Relaxed structures from a DFT study of Hf in place of Al at the 180° domain wall on (21-30) in wurtzite AlN

They can include metastable forms and reference structures, such as a clean host or a free molecule. Learned potentials proposed many of the starting structures, and made any amorphous part.

The defect with the wall at one place (Al107HfN108, charge +1), relaxed in r2SCAN+rVV10:
216
Lattice="10.0516 0 0 0 8.0474 0 -0.0002 2.8696 26.946" pbc="T T T"
N 2.68 0.237 0.376
Al 4.582 0.247 0.388
N 7.704 0.239 0.381
Al 9.605 0.247 0.396
N 0.167 1.938 0.711
Al 2.07 1.927 0.717
N 5.19 1.938 0.708
Al 7.093 1.928 0.719
N 2.675 5.418 1.379
Al 4.584 5.419 1.391
N 7.7 5.419 1.381
Al 9.609 5.419 1.394
N 0.182 7.13 1.681
Al 2.056 7.126 1.675
N 5.206 7.13 1.677
Al 7.08 7.126 1.677
N 2.691 2.538 2.345
Al 4.571 2.535 2.343
N 7.716 2.539 2.346
Al 9.597 2.536 2.345
N 0.179 4.251 2.675
Al 2.06 4.257 2.672
N 5.204 4.251 2.674
Al 7.085 4.258 2.673
N 2.686 7.709 3.334
Al 4.574 7.71 3.341
N 7.711 7.71 3.335
Al 9.6 7.71 3.343
N 0.174 1.384 3.669
Al 2.064 1.383 3.672
N 5.199 1.384 3.668
Al 7.089 1.383 3.672
N 2.687 4.83 4.331
Al 4.576 4.829 4.334
N 7.713 4.831 4.332
Al 9.601 4.829 4.335
N 0.174 6.553 4.658
Al 2.066 6.555 4.658
N 5.2 6.553 4.658
Al 7.091 6.555 4.658
N 2.687 1.958 5.329
Al 4.579 1.956 5.329
N 7.713 1.959 5.33
Al 9.604 1.956 5.328
N 0.174 3.681 5.655
Al 2.063 3.683 5.652
N 5.2 3.681 5.656
Al 7.089 3.683 5.652
N 2.687 7.127 6.319
Al 4.577 7.129 6.315
N 7.712 7.128 6.318
Al 9.602 7.129 6.313
Al 2.062 0.801 6.645
Al 7.088 0.802 6.645
N 0.173 0.802 6.652
N 5.199 0.802 6.654
N 2.692 4.261 7.312
Al 4.573 4.254 7.314
N 7.718 4.261 7.313
Al 9.599 4.254 7.312
N 0.178 5.973 7.638
Al 2.058 5.976 7.642
N 5.203 5.973 7.642
Al 7.083 5.977 7.641
N 2.695 1.38 8.31
Al 4.569 1.385 8.312
N 7.72 1.382 8.31
Al 9.595 1.385 8.31
N 0.164 3.092 8.603
Al 2.073 3.092 8.594
N 5.187 3.093 8.608
Al 7.096 3.093 8.595
N 2.679 6.573 9.278
Al 4.582 6.585 9.269
N 7.703 6.576 9.275
Al 9.605 6.586 9.261
N 0.168 8.273 9.608
Al 2.07 8.264 9.6
N 5.191 8.275 9.612
Al 7.093 8.266 9.599
Al 0.263 3.693 10.343
N 2.164 3.683 10.355
Al 5.289 3.694 10.351
N 7.189 3.685 10.354
Al 2.779 5.373 10.678
N 4.679 5.385 10.685
Al 7.802 5.375 10.673
N 9.704 5.384 10.671
Al 0.261 8.866 11.35
N 2.17 8.864 11.359
Al 5.288 8.867 11.357
N 7.196 8.866 11.357
Al 2.793 2.524 11.637
Al 7.817 2.525 11.634
N 9.692 2.529 11.648
N 4.668 2.532 11.659
Al 0.283 5.985 12.281
N 2.162 5.986 12.321
Al 5.306 5.984 12.303
N 7.185 5.986 12.315
Al 2.794 7.704 12.637
Al 7.816 7.703 12.633
N 9.699 7.693 12.647
N 4.674 7.699 12.657
Al 0.281 3.107 13.29
N 2.17 3.108 13.315
Al 5.308 3.111 13.307
N 7.197 3.11 13.313
Al 2.796 4.83 13.631
N 4.683 4.834 13.647
Al 7.818 4.833 13.623
N 9.71 4.834 13.614
Al 0.287 8.27 14.287
N 2.173 8.275 14.316
Al 5.31 8.278 14.303
N 7.2 8.275 14.309
N 9.713 1.94 14.616
Al 2.799 1.953 14.623
N 4.687 1.956 14.641
Al 7.819 1.951 14.62
Al 0.295 5.423 15.232
N 2.181 5.403 15.313
Al 5.317 5.417 15.286
N 7.2 5.418 15.291
Al 2.804 7.134 15.633
N 4.69 7.133 15.645
Al 7.825 7.136 15.628
N 9.724 7.131 15.648
Al 0.298 2.504 16.245
N 2.185 2.538 16.303
Al 5.318 2.519 16.292
N 7.202 2.518 16.295
N 9.671 4.225 16.506
Al 2.862 4.248 16.599
Al 7.775 4.246 16.588
N 4.738 4.258 16.633
N 2.185 7.704 17.309
Al 5.322 7.715 17.29
N 7.208 7.717 17.291
Al 0.299 7.764 17.278
Al 2.808 9.437 17.633
N 4.692 9.434 17.636
Al 7.829 9.439 17.63
N 9.729 9.475 17.633
Hf 0.268 4.834 18.298
N 2.303 4.83 18.298
Al 5.341 4.83 18.3
N 7.271 4.83 18.299
Al 2.864 6.59 18.641
N 4.739 6.563 18.635
Al 7.777 6.599 18.645
N 9.675 6.696 18.662
Al 0.298 9.956 19.328
N 2.185 10.007 19.3
Al 5.321 9.987 19.301
N 7.207 9.982 19.297
N 4.738 3.678 19.634
N 9.672 3.602 19.735
Al 2.862 3.66 19.66
Al 7.776 3.654 19.669
N 2.184 7.125 20.289
Al 5.318 7.133 20.318
N 7.202 7.131 20.314
Al 0.298 7.16 20.353
Al 2.805 8.855 20.645
N 4.69 8.855 20.631
Al 7.825 8.853 20.651
N 9.716 8.857 20.664
N 2.181 4.249 21.285
Al 5.316 4.256 21.316
N 7.2 4.255 21.311
Al 0.294 4.239 21.369
Al 2.802 5.977 21.637
N 4.687 5.978 21.625
Al 7.824 5.977 21.643
N 9.721 5.97 21.625
Al 0.284 9.43 22.331
N 2.174 9.426 22.293
Al 5.307 9.428 22.306
N 7.199 9.429 22.297
Al 2.8 3.102 22.636
N 4.684 3.105 22.622
Al 7.82 3.103 22.645
N 9.709 3.099 22.659
N 2.169 6.548 23.282
N 7.198 6.549 23.288
Al 0.281 6.551 23.307
Al 5.307 6.552 23.297
Al 2.795 8.27 23.627
N 4.684 8.274 23.618
Al 7.817 8.272 23.631
N 9.707 8.269 23.628
Al 0.281 3.677 24.322
N 2.162 3.683 24.279
Al 5.304 3.678 24.299
N 7.184 3.683 24.286
Al 2.794 5.399 24.627
N 4.674 5.397 24.61
Al 7.817 5.399 24.631
N 9.699 5.396 24.616
N 2.155 8.849 25.275
Al 0.28 8.854 25.303
Al 5.305 8.856 25.295
N 7.18 8.851 25.279
Al 2.777 10.561 25.579
N 4.684 10.563 25.576
Al 7.8 10.562 25.584
N 9.71 10.56 25.589
N 2.166 5.996 26.246
N 7.191 5.997 26.25
Al 0.264 6.008 26.258
Al 5.289 6.007 26.253
Al 2.776 7.686 26.582
N 4.677 7.697 26.578
Al 7.801 7.687 26.585
N 9.702 7.696 26.583

The defect with the wall at one place (Al107HfN108, charge +1), relaxed in r2SCAN+rVV10:
216
Lattice="10.0516 0 0 0 8.0474 0 -0.0002 2.8696 26.946" pbc="T T T"
N 2.702 0.238 0.367
Al 4.603 0.247 0.364
N 7.727 0.237 0.368
Al 9.629 0.246 0.356
N 0.187 1.937 0.684
Al 2.09 1.929 0.686
N 5.213 1.938 0.698
Al 7.113 1.927 0.691
N 2.695 5.419 1.37
Al 4.603 5.42 1.37
N 7.721 5.418 1.372
Al 9.63 5.419 1.363
Al 2.074 7.126 1.648
Al 7.098 7.125 1.65
N 0.2 7.13 1.661
N 5.224 7.132 1.672
N 2.707 2.54 2.328
Al 4.586 2.538 2.316
N 7.73 2.539 2.334
Al 9.608 2.538 2.294
Al 2.075 4.256 2.646
N 0.193 4.247 2.66
N 5.217 4.253 2.67
Al 7.097 4.258 2.65
N 2.694 7.71 3.326
Al 4.584 7.712 3.32
N 7.722 7.709 3.328
Al 9.61 7.708 3.303
N 0.182 1.388 3.627
Al 2.073 1.386 3.636
Al 7.095 1.383 3.644
N 5.209 1.387 3.66
N 2.692 4.828 4.322
Al 4.581 4.831 4.316
N 7.719 4.828 4.329
Al 9.605 4.823 4.3
N 0.179 6.541 4.628
Al 2.073 6.552 4.633
Al 7.092 6.554 4.636
N 5.204 6.556 4.654
Al 9.597 1.977 5.245
N 2.691 1.972 5.304
Al 4.575 1.97 5.299
N 7.711 1.957 5.326
Al 2.066 3.689 5.641
Al 7.088 3.687 5.646
N 0.167 3.684 5.66
N 5.202 3.686 5.657
N 2.689 7.118 6.308
Al 4.573 7.119 6.305
N 7.707 7.139 6.316
Al 9.593 7.104 6.258
N 0.221 0.778 6.519
Al 2.117 0.8 6.602
N 5.153 0.811 6.646
Al 7.029 0.801 6.611
N 2.683 4.27 7.304
Al 4.569 4.269 7.302
N 7.707 4.257 7.322
Al 9.593 4.317 7.291
N 0.162 6.028 7.646
Al 2.062 5.992 7.642
N 5.199 5.987 7.649
Al 7.083 5.99 7.646
N 2.62 1.383 8.311
Al 4.55 1.384 8.312
N 7.587 1.383 8.311
Hf 9.622 1.387 8.31
N 5.151 3.116 8.648
Al 7.027 3.143 8.654
N 0.216 3.248 8.674
Al 2.114 3.151 8.657
N 2.685 6.536 9.309
Al 4.571 6.54 9.313
Al 9.594 6.509 9.341
N 7.706 6.561 9.313
N 5.152 8.279 9.646
N 0.22 8.203 9.747
Al 2.115 8.255 9.681
Al 7.028 8.26 9.673
N 2.689 3.684 10.326
Al 4.573 3.686 10.331
N 7.707 3.678 10.302
Al 9.593 3.713 10.366
N 5.201 5.408 10.644
N 0.175 5.41 10.676
Al 2.067 5.406 10.663
Al 7.086 5.408 10.657
N 7.71 8.85 11.297
N 2.691 8.855 11.323
Al 4.575 8.856 11.329
Al 9.597 8.84 11.381
N 0.17 2.523 11.637
N 5.204 2.531 11.638
Al 7.089 2.53 11.65
Al 2.067 2.53 11.655
N 2.692 5.982 12.309
Al 4.584 5.981 12.318
N 7.717 5.979 12.306
Al 9.607 5.983 12.343
N 5.207 7.706 12.635
Al 7.091 7.702 12.648
N 0.182 7.7 12.671
Al 2.071 7.703 12.657
N 2.692 3.102 13.3
Al 4.584 3.105 13.309
N 7.721 3.101 13.295
Al 9.61 3.104 13.319
N 0.183 4.822 13.641
Al 2.073 4.825 13.643
N 5.207 4.827 13.631
Al 7.095 4.823 13.64
N 2.706 8.284 14.299
Al 4.587 8.278 14.311
N 7.729 8.284 14.292
Al 9.609 8.278 14.334
N 0.192 1.95 14.629
Al 2.073 1.952 14.644
N 5.217 1.951 14.622
Al 7.096 1.953 14.639
N 2.711 5.404 15.291
Al 4.585 5.409 15.308
N 7.736 5.403 15.288
Al 9.611 5.407 15.316
N 0.181 7.113 15.601
Al 2.09 7.115 15.597
N 5.207 7.117 15.588
Al 7.114 7.114 15.591
N 7.725 2.549 16.259
N 2.699 2.55 16.262
Al 4.601 2.561 16.266
Al 9.627 2.561 16.271
N 0.188 4.249 16.596
Al 2.089 4.241 16.598
Al 7.114 4.24 16.595
N 5.214 4.251 16.59
N 2.186 7.709 17.34
Al 5.309 7.717 17.346
N 7.211 7.707 17.335
Al 0.285 7.717 17.354
Al 2.798 9.399 17.678
N 4.7 9.409 17.667
Al 7.821 9.397 17.676
N 9.724 9.408 17.669
N 2.19 4.843 18.34
Al 5.306 4.842 18.349
N 7.215 4.841 18.338
Al 0.281 4.842 18.353
Al 2.81 6.55 18.636
Al 7.834 6.549 18.634
N 4.684 6.553 18.636
N 9.709 6.553 18.64
Al 0.294 10.006 19.303
N 2.174 10.01 19.304
Al 5.32 10.006 19.302
N 7.2 10.009 19.303
Al 2.805 3.681 19.632
N 4.686 3.674 19.633
Al 7.831 3.68 19.631
N 9.711 3.674 19.634
Al 0.29 7.133 20.302
N 2.179 7.133 20.294
Al 5.316 7.133 20.3
N 7.205 7.132 20.293
Al 2.801 8.854 20.631
N 4.691 8.855 20.627
Al 7.827 8.854 20.631
N 9.717 8.855 20.628
Al 0.289 4.252 21.294
N 2.178 4.254 21.29
Al 5.315 4.252 21.293
N 7.203 4.254 21.29
Al 2.8 5.979 21.617
N 4.691 5.976 21.617
Al 7.825 5.978 21.617
N 9.716 5.976 21.616
Al 0.286 9.427 22.287
N 2.178 9.429 22.289
Al 5.312 9.427 22.288
N 7.204 9.429 22.288
Al 2.802 3.106 22.611
N 4.691 3.104 22.615
Al 7.828 3.106 22.611
N 9.716 3.104 22.614
Al 0.288 6.552 23.272
N 2.179 6.551 23.277
Al 5.314 6.552 23.274
N 7.204 6.551 23.278
Al 2.803 8.273 23.605
N 4.692 8.273 23.613
Al 7.829 8.272 23.605
N 9.718 8.273 23.611
Al 0.292 3.677 24.272
N 2.173 3.684 24.272
Al 5.318 3.677 24.273
N 7.199 3.684 24.271
Al 2.808 5.4 24.601
N 4.687 5.396 24.601
Al 7.832 5.399 24.601
N 9.712 5.396 24.597
Al 0.296 8.856 25.269
N 2.171 8.852 25.269
Al 5.322 8.856 25.271
N 7.196 8.851 25.269
Al 2.795 10.563 25.554
N 4.704 10.564 25.567
Al 7.818 10.562 25.554
N 9.727 10.562 25.562
Al 0.286 6.009 26.22
N 2.188 5.999 26.234
Al 5.309 6.008 26.228
N 7.212 5.996 26.237
Al 2.798 7.689 26.558
N 4.699 7.698 26.571
Al 7.821 7.687 26.559
N 9.723 7.696 26.567

The defect with the wall at one place (Al107HfN108, charge +1), relaxed in r2SCAN+rVV10:
216
Lattice="10.0516 0 0 0 8.0474 0 -0.0002 2.8696 26.946" pbc="T T T"
N 2.69 0.238 0.37
Al 4.591 0.246 0.373
N 7.715 0.238 0.371
Al 9.617 0.247 0.373
N 0.176 1.936 0.701
Al 2.078 1.928 0.703
N 5.202 1.937 0.702
Al 7.103 1.928 0.704
N 2.687 5.419 1.373
Al 4.595 5.419 1.376
N 7.712 5.419 1.373
Al 9.62 5.419 1.375
N 0.191 7.13 1.669
Al 2.066 7.126 1.66
N 5.217 7.13 1.67
Al 7.091 7.126 1.66
N 2.701 2.538 2.338
Al 4.581 2.535 2.329
N 7.726 2.538 2.338
Al 9.607 2.535 2.327
N 0.189 4.25 2.663
Al 2.07 4.257 2.656
N 5.215 4.251 2.667
Al 7.095 4.257 2.657
N 2.696 7.709 3.328
Al 4.584 7.709 3.326
N 7.721 7.709 3.328
Al 9.61 7.709 3.324
N 0.183 1.383 3.658
Al 2.073 1.382 3.656
N 5.209 1.384 3.662
Al 7.099 1.382 3.657
N 2.697 4.83 4.323
Al 4.585 4.829 4.319
N 7.722 4.831 4.323
Al 9.61 4.829 4.313
N 0.183 6.552 4.649
Al 2.075 6.554 4.643
Al 7.1 6.555 4.644
N 5.209 6.553 4.652
N 2.696 1.957 5.322
Al 4.588 1.955 5.314
N 7.721 1.958 5.323
Al 9.613 1.954 5.309
N 0.184 3.679 5.637
Al 2.072 3.682 5.634
N 5.209 3.68 5.648
Al 7.096 3.682 5.634
N 2.695 7.126 6.314
Al 4.585 7.128 6.303
N 7.721 7.127 6.314
Al 9.61 7.127 6.297
N 0.18 0.8 6.641
Al 2.069 0.8 6.629
N 5.208 0.802 6.648
Al 7.097 0.801 6.632
N 2.702 4.261 7.303
Al 4.581 4.255 7.298
N 7.724 4.26 7.302
Al 9.604 4.253 7.28
N 0.185 5.966 7.631
Al 2.066 5.974 7.629
N 5.211 5.973 7.64
Al 7.091 5.975 7.63
N 2.705 1.379 8.302
Al 4.579 1.383 8.299
N 7.726 1.382 8.309
Al 9.601 1.383 8.291
N 0.181 3.093 8.569
Al 2.089 3.09 8.576
N 5.188 3.094 8.602
Al 7.098 3.095 8.578
Al 9.61 6.578 9.247
N 2.682 6.565 9.276
Al 4.585 6.58 9.262
N 7.713 6.572 9.272
N 0.185 8.259 9.581
Al 2.086 8.26 9.583
N 5.192 8.272 9.609
Al 7.094 8.26 9.588
Al 0.266 3.717 10.28
Al 5.297 3.707 10.337
N 7.189 3.702 10.338
N 2.165 3.681 10.355
Al 2.782 5.377 10.682
N 4.68 5.389 10.691
Al 7.803 5.386 10.679
N 9.713 5.393 10.695
Al 0.266 8.839 11.307
N 2.173 8.871 11.354
Al 5.295 8.854 11.355
N 7.195 8.851 11.353
N 9.644 2.5 11.518
Al 2.849 2.517 11.607
Al 7.768 2.518 11.6
N 4.711 2.534 11.654
Al 0.29 6.044 12.297
N 2.166 5.985 12.332
Al 5.312 5.995 12.308
N 7.189 6 12.316
Al 2.796 7.715 12.651
N 4.673 7.705 12.663
Al 7.818 7.716 12.653
N 9.708 7.746 12.662
Hf 0.258 3.114 13.313
N 2.291 3.109 13.318
Al 5.33 3.111 13.322
N 7.26 3.108 13.317
N 4.728 4.842 13.658
Al 2.853 4.867 13.663
Al 7.766 4.875 13.667
N 9.666 4.972 13.684
N 2.176 8.282 14.323
Al 5.312 8.263 14.326
N 7.197 8.259 14.323
Al 0.29 8.234 14.353
Al 2.851 1.937 14.679
Al 7.766 1.933 14.687
N 4.73 1.955 14.654
N 9.666 1.883 14.753
N 2.177 5.402 15.311
Al 5.311 5.409 15.339
N 7.195 5.408 15.336
Al 0.292 5.438 15.374
Al 2.799 7.132 15.666
N 4.683 7.131 15.654
Al 7.818 7.13 15.673
N 9.71 7.134 15.686
N 2.177 2.526 16.308
Al 5.312 2.533 16.338
N 7.196 2.532 16.332
Al 0.291 2.518 16.389
N 9.717 4.248 16.647
N 4.684 4.255 16.647
Al 2.798 4.254 16.658
Al 7.819 4.254 16.664
Al 0.282 7.708 17.349
N 2.17 7.703 17.313
Al 5.306 7.705 17.325
N 7.196 7.706 17.318
N 4.682 9.428 17.645
Al 2.797 9.425 17.661
Al 7.816 9.426 17.67
N 9.707 9.423 17.679
Al 0.28 4.829 18.329
N 2.168 4.828 18.303
Al 5.306 4.83 18.319
N 7.197 4.829 18.309
N 9.706 6.549 18.647
N 4.682 6.553 18.638
Al 2.793 6.552 18.651
Al 7.815 6.553 18.655
Al 0.28 10.002 19.339
N 2.168 10.003 19.305
Al 5.302 10.003 19.317
N 7.191 10.003 19.311
Al 2.792 3.68 19.644
N 4.68 3.68 19.632
Al 7.815 3.679 19.648
N 9.705 3.679 19.638
Al 0.276 7.127 20.316
N 2.166 7.128 20.298
Al 5.302 7.128 20.308
N 7.192 7.129 20.301
N 9.704 8.848 20.642
Al 2.79 8.851 20.641
N 4.679 8.851 20.631
Al 7.814 8.851 20.645
Al 0.276 4.254 21.305
N 2.165 4.255 21.291
Al 5.301 4.254 21.3
N 7.191 4.255 21.294
Al 2.789 5.978 21.632
N 4.678 5.976 21.623
Al 7.813 5.978 21.634
N 9.703 5.975 21.628
Al 0.274 9.425 22.306
N 2.166 9.428 22.291
Al 5.299 9.426 22.299
N 7.19 9.428 22.294
Al 2.79 3.105 22.621
N 4.678 3.104 22.616
Al 7.815 3.105 22.623
N 9.704 3.103 22.619
Al 0.275 6.551 23.29
N 2.165 6.55 23.283
Al 5.301 6.551 23.287
N 7.191 6.55 23.285
Al 2.79 8.272 23.617
N 4.679 8.273 23.616
Al 7.815 8.272 23.619
N 9.704 8.272 23.62
Al 0.279 3.677 24.285
N 2.16 3.683 24.274
Al 5.304 3.677 24.283
N 7.185 3.683 24.275
Al 2.794 5.399 24.615
N 4.674 5.395 24.605
Al 7.819 5.399 24.616
N 9.699 5.395 24.607
Al 0.283 8.856 25.284
N 2.157 8.852 25.273
Al 5.308 8.856 25.282
N 7.183 8.852 25.274
Al 2.78 10.563 25.565
N 4.688 10.563 25.568
Al 7.805 10.563 25.566
N 9.714 10.563 25.569
Al 0.271 6.006 26.24
N 2.173 5.997 26.242
Al 5.296 6.006 26.24
N 7.198 5.997 26.242
Al 2.784 7.688 26.569
N 4.685 7.696 26.572
Al 7.809 7.687 26.57
N 9.71 7.695 26.572

The defect with the wall at one place (Al107HfN108, charge +1), relaxed in r2SCAN+rVV10:
216
Lattice="10.0516 0 0 0 8.0474 0 -0.0002 2.8696 26.946" pbc="T T T"
N 2.69 0.238 0.371
Al 4.591 0.247 0.373
N 7.715 0.239 0.371
Al 9.617 0.247 0.373
N 0.176 1.937 0.7
Al 2.078 1.928 0.703
N 5.201 1.937 0.701
Al 7.103 1.928 0.702
N 2.686 5.419 1.374
Al 4.595 5.419 1.377
N 7.712 5.419 1.373
Al 9.62 5.419 1.376
N 0.191 7.13 1.67
Al 2.066 7.126 1.661
N 5.217 7.13 1.67
Al 7.091 7.126 1.66
N 2.701 2.539 2.337
Al 4.581 2.536 2.327
N 7.726 2.539 2.336
Al 9.607 2.535 2.326
N 0.189 4.251 2.666
Al 2.07 4.258 2.659
N 5.214 4.251 2.668
Al 7.095 4.258 2.657
N 2.695 7.708 3.329
Al 4.584 7.709 3.327
N 7.721 7.709 3.327
Al 9.61 7.708 3.325
N 0.183 1.383 3.656
Al 2.073 1.383 3.654
N 5.209 1.384 3.658
Al 7.098 1.383 3.654
N 2.697 4.831 4.326
Al 4.585 4.831 4.32
N 7.722 4.832 4.323
Al 9.611 4.83 4.315
Al 2.075 6.555 4.646
Al 7.1 6.556 4.644
N 0.183 6.553 4.652
N 5.208 6.555 4.654
N 2.697 1.957 5.318
Al 4.586 1.956 5.309
N 7.722 1.959 5.317
Al 9.612 1.954 5.305
N 0.185 3.677 5.639
Al 2.074 3.68 5.641
N 5.208 3.68 5.648
Al 7.097 3.682 5.636
N 2.694 7.129 6.318
Al 4.587 7.13 6.307
N 7.721 7.131 6.314
Al 9.612 7.128 6.304
N 0.182 0.805 6.639
Al 2.07 0.807 6.629
N 5.209 0.807 6.643
Al 7.097 0.807 6.629
N 2.693 4.252 7.311
Al 4.581 4.257 7.293
N 7.721 4.255 7.302
Al 9.61 4.253 7.278
N 0.179 5.97 7.638
Al 2.069 5.972 7.626
N 5.205 5.977 7.643
Al 7.094 5.976 7.622
N 2.699 1.386 8.299
Al 4.579 1.381 8.292
N 7.725 1.389 8.301
Al 9.607 1.377 8.288
N 0.186 3.101 8.614
Al 2.07 3.101 8.63
N 5.206 3.101 8.625
Al 7.08 3.104 8.608
N 2.698 6.544 9.304
Al 4.572 6.56 9.294
N 7.729 6.557 9.293
Al 9.602 6.552 9.287
N 0.184 8.251 9.576
Al 2.092 8.26 9.574
N 5.187 8.27 9.597
Al 7.098 8.265 9.574
Al 9.57 3.732 10.194
N 2.699 3.689 10.278
Al 4.61 3.721 10.251
N 7.68 3.716 10.252
N 0.168 5.394 10.617
Al 2.083 5.38 10.596
N 5.192 5.415 10.608
Al 7.089 5.411 10.585
Al 0.274 8.836 11.301
N 7.194 8.844 11.341
N 2.174 8.859 11.348
Al 5.301 8.854 11.343
Al 7.744 2.502 11.632
N 9.659 2.472 11.555
Al 2.858 2.479 11.654
N 4.745 2.52 11.674
N 7.204 6.006 12.342
Al 0.272 6.052 12.34
N 2.175 5.985 12.36
Al 5.3 6.006 12.352
Al 2.799 7.702 12.646
Al 7.823 7.711 12.645
N 4.669 7.712 12.659
N 9.706 7.75 12.661
Hf 0.263 3.119 13.311
N 2.293 3.106 13.321
Al 5.336 3.111 13.321
N 7.253 3.114 13.323
N 4.721 4.836 13.661
Al 2.854 4.864 13.658
Al 7.768 4.878 13.664
N 9.655 4.971 13.689
N 2.176 8.283 14.319
Al 5.313 8.269 14.325
N 7.198 8.264 14.317
Al 0.291 8.239 14.353
Al 2.853 1.934 14.686
Al 7.77 1.933 14.689
N 4.729 1.958 14.657
N 9.667 1.886 14.752
N 2.176 5.398 15.311
Al 5.311 5.409 15.343
N 7.193 5.407 15.337
Al 0.292 5.438 15.378
Al 2.797 7.13 15.662
N 4.683 7.131 15.65
Al 7.816 7.131 15.668
N 9.709 7.135 15.683
N 2.176 2.525 16.309
Al 5.312 2.534 16.339
N 7.196 2.533 16.333
Al 0.289 2.519 16.389
N 9.716 4.248 16.648
N 4.682 4.255 16.649
Al 2.797 4.254 16.659
Al 7.819 4.255 16.664
Al 0.282 7.708 17.348
N 2.17 7.702 17.311
Al 5.305 7.705 17.323
N 7.195 7.706 17.315
N 4.681 9.428 17.645
Al 2.796 9.424 17.662
Al 7.816 9.426 17.669
N 9.707 9.423 17.68
Al 0.279 4.829 18.33
N 2.167 4.828 18.304
Al 5.305 4.83 18.32
N 7.196 4.829 18.31
N 9.706 6.549 18.646
N 4.681 6.553 18.637
Al 2.792 6.552 18.65
Al 7.815 6.554 18.653
Al 0.279 10.002 19.339
N 2.168 10.003 19.305
Al 5.302 10.002 19.317
N 7.191 10.003 19.311
Al 2.791 3.68 19.644
N 4.68 3.679 19.632
Al 7.814 3.679 19.648
N 9.705 3.678 19.638
Al 0.276 7.127 20.315
N 2.166 7.128 20.297
Al 5.302 7.128 20.307
N 7.191 7.129 20.3
N 9.703 8.848 20.642
Al 2.79 8.851 20.641
N 4.678 8.851 20.631
Al 7.813 8.851 20.645
Al 0.275 4.254 21.305
N 2.165 4.255 21.291
Al 5.301 4.253 21.3
N 7.19 4.255 21.294
Al 2.788 5.978 21.631
N 4.678 5.976 21.622
Al 7.813 5.978 21.633
N 9.703 5.975 21.627
Al 0.274 9.425 22.306
N 2.165 9.428 22.292
Al 5.299 9.426 22.299
N 7.19 9.428 22.294
Al 2.789 3.105 22.621
N 4.677 3.104 22.616
Al 7.814 3.105 22.623
N 9.703 3.103 22.619
Al 0.275 6.551 23.289
N 2.165 6.55 23.282
Al 5.301 6.552 23.286
N 7.191 6.551 23.284
Al 2.79 8.272 23.617
N 4.678 8.273 23.616
Al 7.815 8.272 23.618
N 9.704 8.272 23.62
Al 0.278 3.677 24.285
N 2.16 3.683 24.274
Al 5.304 3.677 24.283
N 7.185 3.683 24.275
Al 2.794 5.399 24.614
N 4.673 5.396 24.605
Al 7.819 5.399 24.615
N 9.699 5.395 24.607
Al 0.283 8.856 25.284
N 2.157 8.852 25.273
Al 5.308 8.856 25.282
N 7.183 8.852 25.274
Al 2.78 10.563 25.565
N 4.688 10.563 25.568
Al 7.805 10.563 25.566
N 9.714 10.563 25.57
Al 0.271 6.006 26.239
N 2.173 5.997 26.241
Al 5.296 6.006 26.238
N 7.198 5.997 26.241
Al 2.784 7.688 26.57
N 4.685 7.696 26.572
Al 7.809 7.688 26.57
N 9.71 7.695 26.572
